Relaxed point defects in CrZr2VN4 (Imma)

Each is one defect in a periodic cell, named by the atoms that it adds and removes. Nearby atoms may have rearranged, and its site needn't be the most stable one. Unless it was free, the lattice is the bulk crystal's, which may come from another functional.

One interstitial H atom (Cr8HN32V8Zr16, net moment 17.2 μB), relaxed in r2SCAN with the lattice free:
65
Lattice="6.2244 -6.2211 -0.0395 0 -12.4421 0 -12.3922 0 -8.7362" pbc="T T T"
Cr -6.182 -9.331 -8.768
Cr -6.182 -6.223 -8.768
N -7.509 -13.998 -8.669
Cr -12.375 -9.319 -8.728
N -10.897 -7.777 -8.726
N -7.652 -7.777 -8.736
Cr -12.375 -6.236 -8.728
N -11.037 -1.556 -8.652
N -6.172 -15.521 -6.624
V -4.62 -13.998 -6.587
N -6.172 -12.475 -6.624
Zr -7.737 -10.894 -6.568
Zr -4.629 -10.882 -6.584
N -6.196 -9.299 -6.626
N -3.064 -9.292 -6.571
V -7.736 -7.777 -6.558
V -4.641 -7.777 -6.572
N -6.196 -6.256 -6.626
N -3.064 -6.262 -6.571
Zr -7.737 -4.661 -6.568
Zr -4.629 -4.672 -6.584
N -3.064 -15.52 -6.543
V -7.697 -13.998 -6.547
N -3.064 -12.476 -6.543
Cr -3.083 -15.551 -4.395
N -4.554 -13.998 -4.408
N -1.62 -13.998 -4.435
Cr -3.083 -12.445 -4.395
N -4.544 -10.9 -4.355
N -1.604 -10.894 -4.386
Zr -6.188 -9.336 -4.368
Cr -3.081 -9.346 -4.401
Zr 0.023 -9.329 -4.408
N -4.566 -7.777 -4.383
N -1.641 -7.777 -4.433
Zr -6.188 -6.218 -4.368
Cr -3.081 -6.209 -4.401
Zr 0.023 -6.225 -4.408
N -4.544 -4.655 -4.355
N -1.604 -4.66 -4.386
N -3.096 -9.456 -2.335
N -3.096 -6.098 -2.335
V 1.556 -17.116 -2.239
Zr -1.532 -13.998 -2.2
Zr 1.603 -13.998 -2.195
N -3.102 -12.415 -2.245
V -1.531 -10.898 -2.204
V 1.556 -10.881 -2.239
Zr -1.558 -7.777 -2.191
Zr 1.565 -7.777 -2.221
V -1.531 -4.656 -2.204
N -3.102 -3.139 -2.245
N 0.033 -12.424 -2.15
N 0.008 -9.362 -2.14
N 0.008 -6.192 -2.14
N 0.033 -3.13 -2.15
H 3.125 -13.998 -1.096
N 4.732 -17.086 -0.058
N 4.732 -10.91 -0.058
Zr 3.117 -15.529 -0.035
Zr 3.117 -12.468 -0.035
N 1.479 -10.912 -0.05
Zr 3.11 -9.34 -0.029
Zr 3.11 -6.214 -0.029
N 1.479 -4.642 -0.05
